Relaxed structures from a DFT study of a Ga vacancy near the interface of pseudomorphic Al0.5Ga0.5N on GaN(0001)

They can include metastable forms and reference structures, such as a clean host or a free molecule. Learned potentials proposed many of the starting structures, and made any amorphous part.

A periodic cell (Al40Ga119N160, charge +3), relaxed in r2SCAN:
319
Lattice="12.7344 0 0 0 11.0283 0 0 0 25.6158" pbc="T T T"
N 0.005 1.833 0.73
N 3.187 1.829 0.685
N 6.372 1.83 0.734
N 9.553 1.83 0.69
N 1.595 4.587 0.68
N 4.78 4.588 0.727
N 7.962 4.585 0.689
N 11.147 4.59 0.731
N 0.004 7.345 0.681
N 3.191 7.345 0.719
N 6.371 7.34 0.691
N 9.557 7.346 0.734
N 1.599 10.104 0.731
N 4.78 10.102 0.684
N 7.969 10.104 0.742
N 11.147 10.101 0.689
Ga 4.774 0.908 1.342
Ga 11.143 0.909 1.341
Ga 0.01 3.673 1.348
Ga 3.182 3.666 1.336
Ga 9.552 3.666 1.342
Ga 1.594 6.424 1.332
Ga 4.784 6.428 1.349
Ga 7.962 6.421 1.343
Ga 11.156 6.429 1.349
Ga 0.002 9.179 1.338
Ga 3.196 9.183 1.346
Ga 6.368 9.178 1.34
Ga 1.602 0.917 1.351
Ga 7.971 0.917 1.357
Ga 6.378 3.672 1.352
Ga 9.566 9.185 1.357
N 1.593 0.917 3.304
N 4.772 0.914 3.299
N 7.96 0.918 3.309
N 11.14 0.915 3.299
N 0.001 3.675 3.303
N 3.181 3.672 3.295
N 6.367 3.674 3.305
N 9.548 3.672 3.3
N 1.59 6.429 3.293
N 4.776 6.43 3.303
N 7.957 6.428 3.3
N 11.145 6.431 3.304
N 3.185 9.187 3.301
N 6.364 9.185 3.298
N 9.553 9.188 3.309
N 12.733 9.185 3.297
Ga 3.181 1.836 3.938
Ga 6.362 1.835 3.937
Ga 9.549 1.836 3.941
Ga 12.73 1.835 3.934
Ga 1.589 4.594 3.936
Ga 4.77 4.592 3.935
Ga 7.956 4.592 3.94
Ga 11.139 4.592 3.935
Ga -0.001 7.349 3.937
Ga 3.179 7.348 3.933
Ga 6.364 7.349 3.939
Ga 9.548 7.348 3.937
Ga 1.589 10.105 3.933
Ga 4.773 10.106 3.938
Ga 7.955 10.105 3.937
Ga 11.142 10.107 3.939
N 3.182 1.839 5.89
N 6.365 1.839 5.89
N 9.549 1.839 5.892
N 12.732 1.839 5.888
N 1.591 4.596 5.888
N 4.773 4.595 5.888
N 7.957 4.595 5.892
N 11.14 4.595 5.889
N -0.001 7.352 5.889
N 3.182 7.352 5.886
N 6.366 7.352 5.891
N 9.549 7.351 5.89
N 1.59 10.109 5.887
N 4.774 10.109 5.891
N 7.957 10.109 5.89
N 11.142 10.11 5.891
Ga 1.592 0.919 6.527
Ga 4.776 0.919 6.53
Ga 7.959 0.919 6.53
Ga 11.144 0.919 6.53
Ga 0.001 3.677 6.529
Ga 3.185 3.678 6.53
Ga 6.367 3.676 6.531
Ga 9.552 3.676 6.532
Ga 1.593 6.433 6.528
Ga 4.776 6.432 6.529
Ga 7.961 6.432 6.531
Ga 11.144 6.433 6.53
Ga 0.002 9.19 6.529
Ga 3.185 9.189 6.528
Ga 6.369 9.19 6.531
Ga 9.552 9.189 6.529
N 1.583 0.923 8.478
N 4.769 0.923 8.479
N 7.952 0.923 8.48
N 11.134 0.923 8.478
N 3.178 3.682 8.479
N 6.36 3.68 8.482
N 9.544 3.68 8.481
N 12.728 3.682 8.48
N 1.586 6.438 8.476
N 4.769 6.435 8.479
N 7.954 6.435 8.48
N 11.137 6.437 8.482
N 3.178 9.193 8.479
N 6.362 9.192 8.48
N 9.545 9.193 8.48
N 12.728 9.193 8.477
Ga 3.174 1.844 9.115
Ga 6.358 1.842 9.122
Ga 9.542 1.843 9.123
Ga 12.722 1.843 9.12
Ga 1.583 4.602 9.12
Ga 4.766 4.599 9.126
Ga 7.951 4.598 9.124
Ga 11.132 4.599 9.124
Ga 3.174 7.354 9.12
Ga 6.359 7.353 9.119
Ga 9.541 7.355 9.124
Ga 12.728 7.356 9.121
Ga 1.581 10.113 9.118
Ga 4.768 10.113 9.118
Ga 7.951 10.114 9.12
Ga 11.135 10.114 9.118
N 3.175 1.849 11.062
N 6.357 1.845 11.073
N 9.541 1.846 11.071
N 12.719 1.847 11.069
N 1.585 4.608 11.068
N 4.767 4.602 11.078
N 7.952 4.6 11.073
N 11.13 4.601 11.074
N 3.175 7.356 11.07
N 6.362 7.352 11.066
N 9.541 7.357 11.075
N 12.732 7.358 11.069
N 1.581 10.115 11.067
N 4.771 10.116 11.067
N 7.954 10.117 11.07
N 11.137 10.118 11.065
Ga 1.582 0.929 11.694
Ga 4.764 0.929 11.705
Ga 7.951 0.926 11.711
Ga 11.132 0.924 11.715
Ga 3.174 3.685 11.714
Ga 6.361 3.682 11.714
Ga 9.543 3.681 11.721
Ga 12.729 3.688 11.705
Ga 1.588 6.442 11.724
Ga 4.768 6.443 11.714
Ga 7.953 6.435 11.72
Ga 11.14 6.441 11.708
Ga 3.175 9.194 11.697
Ga 6.369 9.19 11.7
Ga 9.549 9.197 11.706
Ga 12.725 9.195 11.712
N 1.602 0.953 13.637
N 3.203 9.218 13.645
N 4.729 0.913 13.665
N 7.972 0.945 13.666
N 11.095 0.91 13.675
N 0.022 3.713 13.652
N 3.141 3.672 13.672
N 6.386 3.697 13.669
N 9.51 3.666 13.683
N 1.563 6.433 13.69
N 7.923 6.416 13.682
N 4.792 6.465 13.669
N 11.17 6.461 13.655
N 6.347 9.168 13.653
N 9.578 9.215 13.655
N 12.693 9.182 13.669
Al 3.159 1.851 14.239
Al 4.787 10.107 14.199
Ga 6.345 1.841 14.277
Al 9.538 1.846 14.262
Ga 12.716 1.857 14.261
Al 1.585 4.61 14.265
Ga 4.76 4.607 14.277
Al 7.95 4.599 14.267
Ga 11.134 4.608 14.275
Ga 3.178 7.377 14.3
Al 6.364 7.356 14.258
Ga 9.548 7.359 14.273
Al 12.731 7.365 14.261
Ga 1.576 10.129 14.25
Ga 7.957 10.111 14.269
Al 11.137 10.118 14.259
N 3.114 1.827 16.13
N 4.791 10.075 16.064
N 9.494 1.826 16.159
N 12.728 1.883 16.212
N 1.557 4.592 16.158
N 4.786 4.622 16.236
N 7.91 4.572 16.166
N 11.158 4.628 16.233
N 6.338 7.337 16.154
N 9.579 7.375 16.23
N 12.702 7.351 16.153
N 7.994 10.127 16.234
N 11.111 10.099 16.156
N 1.606 10.159 16.202
N 6.351 1.84 16.271
N 3.213 7.436 16.298
Ga 4.704 0.863 16.713
Al 3.216 9.302 16.733
Al 7.947 0.916 16.779
Ga 11.12 0.924 16.788
Al 1.546 0.951 16.781
Ga 3.162 3.672 16.79
Al 6.347 3.682 16.788
Ga 9.536 3.678 16.799
Al 12.727 3.702 16.793
Ga 7.951 6.432 16.793
Al 11.152 6.449 16.794
Ga 1.592 6.454 16.831
Al 4.774 6.455 16.826
Ga 0.001 9.197 16.787
Ga 6.371 9.18 16.78
Al 9.565 9.195 16.791
N 3.373 9.97 18.539
N 4.228 0.444 18.599
N 8.008 0.912 18.69
N 1.476 1.011 18.676
N 0 3.704 18.692
N 6.403 3.678 18.696
N 1.374 6.301 18.72
N 5.002 6.345 18.67
N 11.173 6.468 18.694
N 9.618 9.21 18.691
N 11.084 0.891 18.753
N 3.157 3.607 18.761
N 9.516 3.65 18.767
N 7.975 6.406 18.758
N 6.413 9.127 18.763
N 0.015 9.188 18.759
Al 3.037 1.793 19.323
Al 9.578 1.835 19.335
Ga 12.661 1.877 19.347
Al 1.583 4.56 19.34
Al 7.98 4.613 19.334
Ga 11.147 4.621 19.335
Ga 9.579 7.369 19.345
Al 11.163 10.109 19.33
Ga 1.573 10.221 19.335
Ga 6.653 1.975 19.435
Ga 4.749 4.593 19.353
Al 6.414 7.316 19.357
Al 0.001 7.373 19.351
Ga 8.021 10.084 19.351
Al 4.938 9.964 19.47
N 3.146 1.793 21.21
N 9.509 1.807 21.226
N 1.558 4.548 21.231
N 7.923 4.559 21.226
N 6.362 7.317 21.244
N 12.7 7.332 21.238
N 11.123 10.084 21.225
N 6.4 1.833 21.301
N 0.016 1.854 21.308
N 4.809 4.585 21.305
N 11.171 4.611 21.299
N 9.592 7.365 21.304
N 1.638 10.132 21.285
N 4.788 10.053 21.292
N 8.011 10.112 21.308
N 3.221 7.355 21.464
Ga 1.588 6.413 21.829
Al 4.799 6.415 21.843
Al 1.583 0.92 21.875
Ga 4.749 0.897 21.87
Al 7.989 0.89 21.897
Ga 11.134 0.903 21.877
Ga 3.173 3.654 21.866
Al 6.371 3.686 21.888
Ga 9.549 3.663 21.87
Al 12.732 3.673 21.874
Ga 7.973 6.412 21.88
Al 11.154 6.43 21.873
Ga 6.409 9.147 21.922
Ga 0.006 9.181 21.867
Al 3.187 9.19 21.868
Al 9.581 9.181 21.878
N 1.628 0.933 23.765
N 4.747 0.892 23.82
N 7.998 0.929 23.776
N 11.108 0.89 23.833
N 3.153 3.64 23.825
N 9.52 3.646 23.828
N 0.035 3.689 23.767
N 6.409 3.682 23.77
N 1.559 6.399 23.823
N 4.825 6.438 23.764
N 7.937 6.399 23.835
N 11.182 6.446 23.768
N 3.222 9.209 23.772
N 9.597 9.203 23.771
N 12.708 9.167 23.826
N 6.352 9.156 23.857
Ga 0.004 1.835 24.392
Al 3.182 1.826 24.402
Ga 6.375 1.829 24.401
Al 9.554 1.83 24.408
Al 1.591 4.58 24.392
Ga 4.78 4.583 24.39
Al 7.965 4.582 24.407
Ga 11.15 4.591 24.393
Al 0.002 7.343 24.392
Ga 3.193 7.34 24.372
Al 6.378 7.333 24.41
Ga 9.565 7.346 24.398
Ga 1.597 10.107 24.395
Al 4.784 10.098 24.401
Ga 7.982 10.101 24.412
Al 11.148 10.1 24.405

A periodic cell (Al40Ga119N160, charge +4, net moment 1 μB), relaxed in r2SCAN:
319
Lattice="12.7344 0 0 0 11.0283 0 0 0 25.6158" pbc="T T T"
N 0.013 1.823 0.729
N 3.189 1.823 0.687
N 6.374 1.824 0.737
N 9.558 1.824 0.687
N 1.597 4.583 0.683
N 4.784 4.586 0.725
N 7.966 4.58 0.691
N 11.154 4.583 0.729
N 0.01 7.337 0.681
N 3.192 7.338 0.695
N 6.37 7.337 0.679
N 9.562 7.341 0.736
N 1.61 10.09 0.708
N 4.773 10.089 0.664
N 7.968 10.098 0.736
N 11.152 10.095 0.686
Ga 4.776 0.897 1.349
Ga 1.597 6.418 1.349
Ga 0.006 9.176 1.348
Ga 6.366 9.174 1.346
Ga 1.606 0.904 1.359
Ga 7.974 0.911 1.368
Ga 11.145 0.903 1.352
Ga 0.011 3.664 1.364
Ga 3.187 3.659 1.352
Ga 6.38 3.667 1.365
Ga 9.554 3.659 1.353
Ga 4.787 6.425 1.358
Ga 7.961 6.417 1.352
Ga 11.156 6.421 1.365
Ga 3.198 9.175 1.358
Ga 9.566 9.182 1.367
N 1.596 0.907 3.305
N 4.774 0.905 3.3
N 7.962 0.912 3.313
N 11.144 0.91 3.303
N 0.005 3.668 3.309
N 3.184 3.666 3.302
N 6.368 3.669 3.31
N 9.551 3.667 3.303
N 1.595 6.425 3.297
N 4.776 6.428 3.304
N 7.957 6.425 3.302
N 11.149 6.427 3.31
N 0.003 9.181 3.298
N 3.187 9.179 3.302
N 6.364 9.181 3.298
N 9.555 9.184 3.312
Ga 0.001 1.828 3.943
Ga 3.185 1.828 3.947
Ga 6.364 1.829 3.944
Ga 9.552 1.831 3.947
Ga 1.594 4.589 3.946
Ga 4.774 4.588 3.944
Ga 7.959 4.588 3.946
Ga 11.142 4.586 3.943
Ga 0.003 7.346 3.947
Ga 3.183 7.344 3.947
Ga 6.366 7.346 3.947
Ga 9.55 7.344 3.943
Ga 1.593 10.099 3.945
Ga 4.775 10.1 3.949
Ga 7.956 10.1 3.944
Ga 11.145 10.102 3.947
N 0 1.833 5.896
N 3.182 1.833 5.9
N 6.362 1.833 5.898
N 9.548 1.834 5.897
N 1.591 4.594 5.897
N 4.772 4.594 5.897
N 7.956 4.591 5.896
N 11.14 4.591 5.895
N 0 7.349 5.899
N 6.362 7.35 5.9
N 9.547 7.348 5.894
N 3.181 7.35 5.9
N 1.592 10.104 5.899
N 4.771 10.104 5.901
N 7.953 10.104 5.897
N 11.143 10.104 5.898
Ga 1.592 0.913 6.538
Ga 4.775 0.913 6.54
Ga 7.957 0.915 6.533
Ga 11.142 0.916 6.531
Ga -0.001 3.672 6.531
Ga 3.184 3.672 6.532
Ga 6.366 3.672 6.534
Ga 9.549 3.673 6.533
Ga 1.593 6.43 6.539
Ga 4.773 6.43 6.54
Ga 7.958 6.429 6.533
Ga 11.141 6.429 6.531
Ga 0.002 9.188 6.537
Ga 3.183 9.186 6.543
Ga 6.364 9.187 6.54
Ga 9.549 9.186 6.532
N 1.585 0.916 8.498
N 4.768 0.915 8.499
N 7.95 0.921 8.489
N 11.133 0.922 8.483
N 3.177 3.677 8.485
N 6.358 3.678 8.489
N 9.541 3.679 8.486
N 12.726 3.678 8.485
N 1.588 6.436 8.495
N 4.763 6.436 8.499
N 7.949 6.434 8.486
N 11.132 6.434 8.485
N 3.176 9.191 8.505
N 6.354 9.193 8.498
N 9.54 9.191 8.487
N 12.73 9.194 8.494
Ga 3.176 1.843 9.119
Ga 6.359 1.842 9.122
Ga 9.541 1.842 9.117
Ga 12.72 1.84 9.116
Ga 1.584 4.593 9.115
Ga 4.765 4.594 9.12
Ga 7.949 4.598 9.121
Ga 11.13 4.596 9.117
Ga 3.173 7.356 9.136
Ga 6.361 7.353 9.12
Ga 9.538 7.352 9.119
Ga 12.722 7.352 9.113
Ga 1.584 10.109 9.134
Ga 4.764 10.11 9.137
Ga 7.949 10.113 9.12
Ga 11.13 10.114 9.112
N 6.355 1.848 11.084
N 9.539 1.846 11.073
N 12.716 1.843 11.075
N 3.176 1.852 11.078
N 1.582 4.596 11.072
N 4.761 4.599 11.081
N 7.946 4.603 11.08
N 11.125 4.598 11.076
N 3.168 7.364 11.118
N 6.358 7.358 11.078
N 9.531 7.356 11.079
N 12.717 7.356 11.069
N 1.584 10.111 11.117
N 4.758 10.112 11.119
N 7.943 10.117 11.081
N 11.127 10.118 11.068
Ga 1.579 0.944 11.687
Ga 4.765 0.941 11.707
Ga 7.95 0.929 11.7
Ga 11.125 0.925 11.705
Ga 3.172 3.688 11.716
Ga 6.356 3.688 11.708
Ga 9.535 3.681 11.711
Ga 12.718 3.683 11.695
Ga 1.562 6.427 11.696
Ga 4.776 6.432 11.696
Ga 7.945 6.437 11.718
Ga 11.123 6.435 11.695
Ga 3.172 9.196 11.736
Ga 6.367 9.187 11.709
Ga 9.538 9.196 11.694
Ga 12.703 9.188 11.692
N 4.738 0.932 13.684
N 11.094 0.91 13.679
N 1.605 0.974 13.651
N 7.975 0.951 13.662
N 0.008 3.704 13.653
N 3.145 3.678 13.696
N 6.379 3.715 13.676
N 9.501 3.67 13.683
N 1.523 6.406 13.667
N 7.904 6.428 13.696
N 4.802 6.452 13.66
N 11.149 6.458 13.652
N 6.339 9.174 13.689
N 9.563 9.215 13.653
N 12.665 9.175 13.666
N 3.196 9.217 13.836
Ga 3.155 7.257 14.217
Al 12.704 7.352 14.247
Al 11.11 10.122 14.244
Ga 1.487 10.17 14.197
Al 4.833 10.162 14.213
Al 3.173 1.862 14.254
Ga 6.368 1.867 14.269
Al 9.538 1.854 14.252
Ga 12.703 1.862 14.261
Al 1.565 4.591 14.258
Ga 4.766 4.61 14.296
Al 7.948 4.608 14.261
Ga 11.122 4.606 14.264
Al 6.35 7.357 14.274
Ga 9.534 7.36 14.261
Ga 7.961 10.127 14.26
N 12.674 7.345 16.14
Al 3.154 9.2 16.103
N 11.09 10.101 16.147
N 3.142 1.835 16.163
N 9.506 1.833 16.155
N 0.015 1.86 16.229
N 6.381 1.888 16.244
N 1.542 4.578 16.151
N 7.909 4.59 16.164
N 11.156 4.621 16.23
N 6.288 7.346 16.202
N 3.166 7.367 16.219
N 9.554 7.379 16.228
N 1.578 10.149 16.213
N 4.756 10.121 16.152
N 7.976 10.146 16.231
N 4.778 4.677 16.299
Al 1.582 0.939 16.761
Ga 4.759 0.947 16.771
Al 7.954 0.946 16.78
Ga 11.118 0.923 16.779
Ga 3.15 3.696 16.797
Al 6.352 3.717 16.798
Ga 9.531 3.684 16.791
Al 12.721 3.687 16.782
Ga 1.54 6.431 16.84
Ga 7.938 6.435 16.785
Al 11.124 6.441 16.782
Al 4.707 6.507 16.832
Ga 6.367 9.202 16.773
Al 9.54 9.198 16.77
Ga 12.693 9.179 16.753
N 1.632 0.93 18.673
N 4.748 0.919 18.747
N 7.987 0.962 18.686
N 0.011 3.667 18.684
N 6.373 3.753 18.702
N 1.398 6.321 18.717
N 11.133 6.457 18.684
N 9.576 9.203 18.674
N 12.663 9.159 18.733
N 11.097 0.888 18.753
N 3.141 3.654 18.771
N 9.505 3.664 18.759
N 7.907 6.417 18.753
N 6.382 9.186 18.752
N 4.689 6.597 18.887
Al 3.178 1.838 19.337
Ga 6.408 1.908 19.33
Al 9.548 1.852 19.326
Ga 12.692 1.863 19.322
Al 1.56 4.593 19.299
Al 7.958 4.605 19.337
Ga 11.14 4.604 19.315
Al 12.719 7.314 19.296
Ga 9.551 7.354 19.323
Al 11.089 10.104 19.319
Ga 8.035 10.15 19.33
Ga 4.739 4.57 19.387
Al 6.46 7.404 19.376
Ga 1.281 10.262 19.396
Al 5.106 10.291 19.428
N 3.835 7.522 19.551
N 3.684 7.446 20.819
N 3.159 1.804 21.221
N 9.53 1.807 21.217
N 1.559 4.522 21.21
N 7.939 4.566 21.228
N 6.424 7.334 21.239
N 12.683 7.327 21.205
N 1.644 10.095 21.242
N 4.794 10.117 21.211
N 11.124 10.071 21.21
N 0.042 1.814 21.279
N 6.419 1.846 21.285
N 4.829 4.558 21.316
N 11.187 4.6 21.286
N 9.595 7.371 21.284
N 8.015 10.128 21.287
Al 3.242 9.244 21.779
Al 1.614 0.928 21.881
Al 7.987 0.918 21.878
Ga 11.132 0.893 21.874
Ga 4.788 0.956 21.899
Ga 3.183 3.647 21.894
Al 6.414 3.649 21.889
Al 12.715 3.618 21.867
Ga 9.555 3.653 21.873
Ga 1.3 6.237 21.924
Al 4.954 6.341 21.858
Ga 8.014 6.403 21.896
Al 11.111 6.413 21.868
Ga 6.426 9.174 21.909
Al 9.572 9.183 21.878
Ga 12.707 9.157 21.89
N 4.823 6.442 23.715
N 3.239 9.165 23.656
N 1.644 0.912 23.752
N 4.752 0.883 23.826
N 8.006 0.928 23.762
N 11.119 0.883 23.82
N 3.159 3.635 23.829
N 9.53 3.642 23.823
N 0.048 3.675 23.752
N 6.418 3.681 23.769
N 1.57 6.394 23.789
N 7.943 6.397 23.834
N 11.192 6.439 23.753
N 6.352 9.159 23.828
N 9.6 9.198 23.762
N 12.714 9.156 23.817
Ga 0.012 1.817 24.407
Al 3.191 1.814 24.421
Ga 6.391 1.825 24.419
Al 9.559 1.825 24.413
Al 1.6 4.55 24.422
Ga 4.795 4.574 24.405
Al 7.973 4.576 24.421
Ga 11.156 4.58 24.405
Ga 3.213 7.337 24.375
Al 6.385 7.337 24.412
Ga 9.569 7.346 24.416
Al 12.724 7.345 24.421
Ga 1.617 10.085 24.386
Al 4.785 10.086 24.393
Ga 7.987 10.108 24.416
Al 11.146 10.099 24.416

A periodic cell (Al40Ga119N160, charge +4, net moment 1 μB), relaxed in r2SCAN:
319
Lattice="12.7344 0 0 0 11.0283 0 0 0 25.6158" pbc="T T T"
N 3.175 1.857 0.692
N 6.36 1.859 0.735
N 9.54 1.853 0.687
N 12.728 1.855 0.736
N 1.581 4.611 0.689
N 4.767 4.623 0.712
N 7.948 4.61 0.686
N 11.136 4.611 0.733
N 3.174 7.369 0.698
N 6.346 7.364 0.664
N 9.542 7.368 0.736
N 12.725 7.364 0.691
N 1.589 10.124 0.727
N 4.762 10.124 0.678
N 7.951 10.127 0.736
N 11.132 10.123 0.691
Ga 1.591 0.938 1.374
Ga 4.763 0.932 1.363
Ga 7.957 0.94 1.376
Ga 11.127 0.931 1.363
Ga 3.174 3.691 1.362
Ga 6.363 3.7 1.37
Ga 9.535 3.687 1.363
Ga 12.728 3.693 1.378
Ga 1.579 6.447 1.361
Ga 7.939 6.445 1.357
Ga 11.135 6.448 1.378
Ga 4.769 6.456 1.368
Ga 3.182 9.208 1.368
Ga 6.351 9.2 1.355
Ga 9.547 9.209 1.378
Ga 12.72 9.205 1.364
N 1.588 0.928 3.313
N 4.766 0.926 3.307
N 7.952 0.93 3.315
N 11.133 0.928 3.307
N 3.177 3.687 3.305
N 6.358 3.69 3.311
N 9.54 3.686 3.307
N 12.73 3.688 3.316
N 1.586 6.443 3.303
N 4.767 6.445 3.307
N 7.945 6.443 3.302
N 11.136 6.444 3.316
N 3.179 9.197 3.307
N 6.356 9.196 3.3
N 9.544 9.201 3.316
N 12.727 9.199 3.306
Ga 6.359 1.849 3.949
Ga 12.727 1.845 3.949
Ga 9.54 7.36 3.95
Ga 1.586 10.117 3.949
Ga 7.949 10.117 3.949
Ga 3.178 1.848 3.952
Ga 9.544 1.848 3.953
Ga 1.587 4.605 3.954
Ga 4.767 4.606 3.953
Ga 7.95 4.606 3.952
Ga 11.134 4.603 3.95
Ga 3.176 7.361 3.953
Ga 6.359 7.362 3.953
Ga 12.729 7.362 3.952
Ga 4.77 10.116 3.952
Ga 11.136 10.119 3.952
N 3.179 1.843 5.903
N 6.36 1.843 5.902
N 9.545 1.841 5.902
N 12.729 1.84 5.899
N 1.589 4.599 5.906
N 4.769 4.601 5.906
N 7.951 4.6 5.905
N 11.137 4.597 5.9
N 3.179 7.354 5.906
N 6.359 7.354 5.905
N 9.542 7.354 5.902
N 12.731 7.354 5.903
N 1.589 10.11 5.901
N 4.77 10.11 5.904
N 7.95 10.111 5.901
N 11.137 10.112 5.901
Ga 1.586 0.921 6.53
Ga 4.77 0.921 6.53
Ga 7.953 0.921 6.53
Ga 11.137 0.921 6.531
Ga 3.18 3.679 6.538
Ga 6.359 3.679 6.537
Ga 9.545 3.678 6.53
Ga 12.728 3.677 6.53
Ga 1.587 6.437 6.538
Ga 4.769 6.436 6.541
Ga 7.951 6.437 6.537
Ga 11.136 6.435 6.53
Ga 3.178 9.191 6.538
Ga 6.362 9.191 6.537
Ga 9.545 9.193 6.53
Ga 12.729 9.193 6.53
N 1.588 0.914 8.491
N 4.771 0.913 8.489
N 7.954 0.915 8.491
N 11.139 0.915 8.489
N 3.183 3.672 8.502
N 6.358 3.674 8.503
N 9.546 3.673 8.487
N 12.729 3.67 8.49
N 1.591 6.431 8.501
N 4.771 6.429 8.511
N 7.95 6.433 8.5
N 11.138 6.429 8.49
N 3.179 9.182 8.503
N 6.363 9.182 8.501
N 9.547 9.188 8.491
N 12.73 9.188 8.488
Ga 3.18 1.828 9.111
Ga 6.362 1.829 9.111
Ga 9.549 1.834 9.109
Ga 12.729 1.831 9.113
Ga 1.585 4.589 9.108
Ga 4.77 4.592 9.127
Ga 7.959 4.591 9.108
Ga 11.137 4.59 9.11
Ga 3.18 7.346 9.128
Ga 6.362 7.348 9.127
Ga 9.548 7.35 9.11
Ga 12.727 7.352 9.108
Ga 1.583 10.105 9.112
Ga 4.773 10.107 9.111
Ga 7.957 10.105 9.112
Ga 11.14 10.107 9.111
N 3.182 1.82 11.079
N 6.361 1.821 11.082
N 9.553 1.83 11.073
N 12.731 1.823 11.082
N 1.585 4.582 11.074
N 4.769 4.59 11.123
N 7.963 4.586 11.074
N 11.138 4.585 11.077
N 3.184 7.337 11.124
N 6.359 7.342 11.121
N 9.548 7.345 11.078
N 12.73 7.348 11.074
N 1.585 10.097 11.081
N 4.775 10.103 11.079
N 7.958 10.099 11.082
N 11.145 10.1 11.077
Ga 1.585 0.903 11.696
Ga 4.771 0.907 11.706
Ga 7.965 0.911 11.686
Ga 11.139 0.907 11.701
Ga 3.163 3.651 11.685
Ga 6.382 3.656 11.677
Ga 9.552 3.663 11.697
Ga 12.725 3.659 11.687
Ga 1.568 6.413 11.685
Ga 4.774 6.423 11.715
Ga 7.971 6.417 11.692
Ga 11.14 6.422 11.684
Ga 3.181 9.198 11.684
Ga 6.366 9.198 11.699
Ga 9.555 9.183 11.689
Ga 12.73 9.182 11.704
N 6.417 3.663 13.648
N 1.616 0.908 13.671
N 4.744 0.881 13.697
N 7.999 0.928 13.655
N 11.112 0.886 13.682
N 3.132 3.618 13.671
N 9.522 3.646 13.678
N 0.023 3.67 13.654
N 1.534 6.388 13.671
N 7.947 6.399 13.675
N 11.171 6.433 13.652
N 3.212 9.212 13.659
N 6.342 9.184 13.686
N 9.589 9.196 13.658
N 12.711 9.16 13.692
N 4.803 6.433 13.86
Al 3.172 1.8 14.247
Al 9.56 1.829 14.241
Ga 4.772 4.47 14.185
Al 1.575 4.565 14.23
Al 7.972 4.58 14.238
Ga 11.142 4.579 14.25
Ga 9.568 7.344 14.249
Al 12.714 7.34 14.239
Ga 3.087 7.383 14.191
Al 6.446 7.386 14.201
Ga 7.981 10.112 14.25
Al 11.149 10.1 14.246
Ga 6.379 1.806 14.251
Ga 12.73 1.818 14.257
Ga 1.589 10.094 14.281
Al 4.773 10.096 14.263
N 9.525 1.813 16.149
N 1.556 4.543 16.137
N 7.924 4.568 16.15
Al 4.774 6.405 16.06
N 6.364 7.343 16.143
N 12.698 7.319 16.145
N 0.04 1.823 16.234
N 3.148 1.79 16.158
N 6.396 1.84 16.23
N 4.797 4.564 16.212
N 11.175 4.596 16.226
N 3.188 7.335 16.22
N 9.583 7.359 16.227
N 4.732 10.053 16.198
N 8 10.123 16.227
N 11.123 10.076 16.156
N 1.661 10.072 16.291
Ga 3.158 3.643 16.745
Ga 1.571 6.393 16.741
Al 1.597 0.883 16.786
Ga 4.769 0.904 16.77
Al 7.976 0.92 16.764
Ga 11.136 0.901 16.78
Al 12.729 3.647 16.768
Al 6.378 3.665 16.75
Ga 9.549 3.661 16.776
Ga 7.967 6.414 16.755
Al 11.146 6.416 16.765
Al 3.212 9.107 16.815
Ga 6.382 9.193 16.763
Al 9.567 9.185 16.769
Ga 12.728 9.164 16.783
N 1.629 0.883 18.694
N 4.742 0.902 18.749
N 8.009 0.963 18.67
N 3.125 3.616 18.734
N 0.018 3.657 18.677
N 6.401 3.707 18.665
N 9.508 3.669 18.748
N 1.326 6.267 18.668
N 7.928 6.42 18.732
N 11.164 6.438 18.674
N 6.372 9.222 18.744
N 9.596 9.21 18.678
N 11.103 0.894 18.751
N 12.704 9.162 18.764
N 3.277 9.041 18.874
Al 3.152 1.774 19.33
Ga 6.407 1.815 19.324
Ga 12.724 1.811 19.323
Al 9.561 1.856 19.323
Al 1.556 4.519 19.322
Al 7.965 4.603 19.327
Ga 11.142 4.586 19.319
Ga 9.6 7.369 19.318
Al 12.672 7.367 19.325
Al 11.137 10.116 19.327
Ga 8.037 10.176 19.328
Ga 4.762 4.24 19.4
Al 6.685 7.563 19.422
Ga 1.54 10.101 19.388
Al 4.869 10.172 19.369
N 3.637 7.84 19.534
N 3.502 7.745 20.8
N 3.142 1.847 21.216
N 9.515 1.837 21.212
N 1.541 4.561 21.207
N 4.79 4.649 21.24
N 7.923 4.602 21.209
N 6.37 7.374 21.201
N 12.666 7.36 21.212
N 11.104 10.098 21.216
N 4.785 10.18 21.229
N 0.015 1.86 21.28
N 6.406 1.902 21.273
N 11.167 4.632 21.282
N 9.567 7.395 21.274
N 1.588 10.177 21.311
N 7.998 10.159 21.281
Al 4.852 6.456 21.785
Ga 11.117 0.92 21.879
Al 1.572 0.97 21.892
Ga 4.784 0.995 21.897
Al 7.973 0.955 21.88
Al 12.685 3.647 21.877
Ga 3.146 3.676 21.905
Al 6.406 3.704 21.884
Ga 9.539 3.678 21.876
Ga 7.983 6.427 21.9
Al 11.087 6.444 21.879
Al 9.555 9.218 21.881
Ga 12.7 9.219 21.907
Ga 6.38 9.258 21.91
Al 3.194 9.402 21.862
Ga 1.262 6.267 21.957
N 4.779 6.496 23.654
N 3.217 9.23 23.712
N 4.736 0.929 23.826
N 11.099 0.918 23.822
N 1.624 0.965 23.765
N 7.984 0.966 23.758
N 0.028 3.717 23.753
N 3.143 3.68 23.821
N 6.388 3.73 23.75
N 9.506 3.678 23.818
N 1.545 6.432 23.803
N 7.912 6.434 23.821
N 11.168 6.474 23.754
N 6.33 9.196 23.824
N 9.578 9.23 23.76
N 12.69 9.191 23.833
Al 3.175 1.853 24.432
Ga 6.37 1.867 24.424
Al 9.54 1.857 24.421
Ga 12.726 1.855 24.423
Al 1.577 4.586 24.439
Ga 4.771 4.631 24.399
Al 7.95 4.612 24.424
Ga 11.134 4.615 24.419
Ga 3.187 7.389 24.387
Al 6.351 7.376 24.4
Ga 9.544 7.382 24.424
Al 12.696 7.386 24.439
Ga 1.584 10.138 24.415
Al 4.771 10.135 24.418
Ga 7.967 10.142 24.424
Al 11.124 10.132 24.428
